Relaxed surfaces of Ti5C4O2 (P-3m1)

Miller indices refer to the conventional cell with roughly a = 3.0 Å, c = 14.7 Å. A slab's termination, or an adsorbate's site, needn't be the most stable one. Unless it was free, the lattice is the bulk crystal's, which may come from another functional.

A (0001) slab (4 C, 2 O and 5 Ti atoms), relaxed in r2SCAN:
11
Lattice="3.0412 0 0 -1.5206 2.6338 0 0 0 26.6112" pbc="T T F"
O 0 1.756 7.346
Ti 1.521 0.878 8.233
C 0 0 9.545
Ti 0 1.756 10.793
C 1.521 0.878 12.05
Ti 0 0 13.306
C 0 1.756 14.561
Ti 1.521 0.878 15.818
C 0 0 17.066
Ti 0 1.756 18.378
O 1.521 0.878 19.266

A (0001) slab (4 C, 2 O and 5 Ti atoms), relaxed in RPBE:
11
Lattice="3.0412 0 0 -1.5206 2.6338 0 0 0 26.6747" pbc="T T F"
O 0 1.756 7.29
Ti 1.521 0.878 8.211
C 0 0 9.534
Ti 0 1.756 10.797
C 1.521 0.878 12.068
Ti 0 0 13.337
C 0 1.756 14.607
Ti 1.521 0.878 15.877
C 0 0 17.141
Ti 0 1.756 18.464
O 1.521 0.878 19.385

A (0001) slab with H added as an adsorbate (16 C, 1 H, 8 O and 20 Ti atoms), relaxed in RPBE with the first 24 atoms held:
45
Lattice="6.0825 0 0 -3.0412 5.2676 0 0 0 26.6747" pbc="T T F"
O 0 1.756 6.04
O 3.041 1.756 6.04
O -1.521 4.39 6.04
O 1.521 4.39 6.04
Ti 1.521 0.878 6.961
Ti 4.562 0.878 6.961
Ti 0 3.512 6.961
Ti 3.041 3.512 6.961
C 0 0 8.284
C 3.041 0 8.284
C -1.521 2.634 8.284
C 1.521 2.634 8.284
Ti 0 1.756 9.547
Ti 3.041 1.756 9.547
Ti -1.521 4.39 9.547
Ti 1.521 4.39 9.547
C 1.521 0.878 10.818
C 4.562 0.878 10.818
C 0 3.512 10.818
C 3.041 3.512 10.818
Ti 0 0 12.087
Ti 3.041 0 12.087
Ti -1.521 2.634 12.087
Ti 1.521 2.634 12.087
C -0.001 1.756 13.359
C 3.042 1.756 13.359
C -1.521 4.389 13.359
C 1.521 4.39 13.362
Ti 1.521 0.878 14.632
Ti 4.562 0.872 14.602
Ti 0.005 3.515 14.602
Ti 3.036 3.515 14.602
C 0.006 0.004 15.909
C 3.035 0.004 15.909
C -1.52 2.634 15.898
C 1.521 2.627 15.909
Ti -0.055 1.788 17.146
Ti 3.097 1.788 17.147
Ti -1.52 4.326 17.146
Ti 1.521 4.39 17.186
O 4.563 0.889 18.147
O -0.009 3.507 18.146
O 3.052 3.507 18.147
O 1.521 0.878 18.313
H 1.52 0.878 19.283
